Relaxed structures: TaAgS2

One point defect at a time was put into TaAgS2: Ag vacancy; Ta vacancy. The perfect cell has 32 atoms. Its lattice was held, and the atoms relaxed.

TaAgS2 (P63/mmc), relaxed in r2SCAN+rVV10:
{"group": "P6_3/mmc", "cell": {"a": 3.302, "c": 15.783}, "sites": [["Ag", "2a", 0, 0, 0], ["S", "4e", 0, 0, 0.1515], ["Ta", "2c", "1/3", "2/3", 0.25]]}

A neutral Ag vacancy in TaAgS2 (P63/mmc), 32-atom cell, relaxed in r2SCAN:
{"group": "P-3m1", "cell": {"a": 6.645, "c": 15.808}, "sites": [["Ag", "1b", 0, 0, 0.5], ["Ag", "3e", 0, 0.5, 0], ["Ag", "3f", 0, 0.5, 0.5], ["S", "2c", 0, 0, 0.1494], ["S", "2c", 0, 0, 0.3485], ["S", "6i", 0.0005, 0.5003, 0.1517], ["S", "6i", 0.0008, 0.5004, 0.3473], ["Ta", "2d", "1/3", "2/3", 0.7502], ["Ta", "6i", 0.1646, 0.3292, 0.2494]]}

A neutral Ag vacancy in TaAgS2 (P63/mmc), 32-atom cell, relaxed in PBEsol:
{"group": "P-3m1", "cell": {"a": 6.546, "c": 15.727}, "sites": [["Ag", "1b", 0, 0, 0.5], ["Ag", "3e", 0, 0.5, 0], ["Ag", "3f", 0, 0.5, 0.5], ["S", "2c", 0, 0, 0.1482], ["S", "2c", 0, 0, 0.3495], ["S", "6i", 0.0005, 0.5002, 0.1506], ["S", "6i", 0.0009, 0.5004, 0.3484], ["Ta", "2d", "1/3", "2/3", 0.7501], ["Ta", "6i", 0.1648, 0.3297, 0.2495]]}

A neutral Ag vacancy in TaAgS2 (P63/mmc), 32-atom cell, relaxed in r2SCAN+rVV10:
{"group": "P-3m1", "cell": {"a": 6.604, "c": 15.783}, "sites": [["Ag", "1b", 0, 0, 0.5], ["Ag", "3e", 0, 0.5, 0], ["Ag", "3f", 0, 0.5, 0.5], ["S", "2c", 0, 0, 0.1481], ["S", "2c", 0, 0, 0.3488], ["S", "6i", 0.0005, 0.5002, 0.1511], ["S", "6i", 0.001, 0.5005, 0.3477], ["Ta", "2d", "1/3", "2/3", 0.7502], ["Ta", "6i", 0.1645, 0.3289, 0.2492]]}

A neutral Ta vacancy in TaAgS2 (P63/mmc), 32-atom cell, spin-polarized, relaxed in r2SCAN:
{"group": "P-6m2", "cell": {"a": 6.645, "c": 15.808}, "sites": [["Ag", "2h", "1/3", "2/3", 0.2476], ["Ag", "6n", 0.3585, 0.1792, 0.2487], ["S", "2h", "1/3", "2/3", 0.0933], ["S", "2h", "1/3", "2/3", 0.4016], ["S", "6n", 0.3288, 0.1644, 0.0974], ["S", "6n", 0.3342, 0.1671, 0.4018], ["Ta", "1f", "2/3", "1/3", 0.5], ["Ta", "3j", 0.5111, 0.0223, 0], ["Ta", "3k", 0.1666, 0.3333, 0.5]]}

A neutral Ta vacancy in TaAgS2 (P63/mmc), 32-atom cell, spin-polarized, relaxed in PBEsol:
{"group": "P-6m2", "cell": {"a": 6.546, "c": 15.727}, "sites": [["Ag", "2h", "1/3", "2/3", 0.2477], ["Ag", "6n", 0.3583, 0.1791, 0.2483], ["S", "2h", "1/3", "2/3", 0.095], ["S", "2h", "1/3", "2/3", 0.4005], ["S", "6n", 0.326, 0.163, 0.0977], ["S", "6n", 0.3342, 0.1671, 0.4006], ["Ta", "1f", "2/3", "1/3", 0.5], ["Ta", "3j", 0.5087, 0.0174, 0], ["Ta", "3k", 0.1666, 0.3333, 0.5]]}

A neutral Ta vacancy in TaAgS2 (P63/mmc), 32-atom cell, spin-polarized, relaxed in r2SCAN+rVV10:
{"group": "P-6m2", "cell": {"a": 6.604, "c": 15.783}, "sites": [["Ag", "2h", "1/3", "2/3", 0.2476], ["Ag", "6n", 0.3564, 0.1782, 0.2486], ["S", "2h", "1/3", "2/3", 0.0939], ["S", "2h", "1/3", "2/3", 0.4011], ["S", "6n", 0.3271, 0.1636, 0.0975], ["S", "6n", 0.3341, 0.167, 0.4013], ["Ta", "1f", "2/3", "1/3", 0.5], ["Ta", "3j", 0.5106, 0.0212, 0], ["Ta", "3k", 0.1666, 0.3333, 0.5]]}
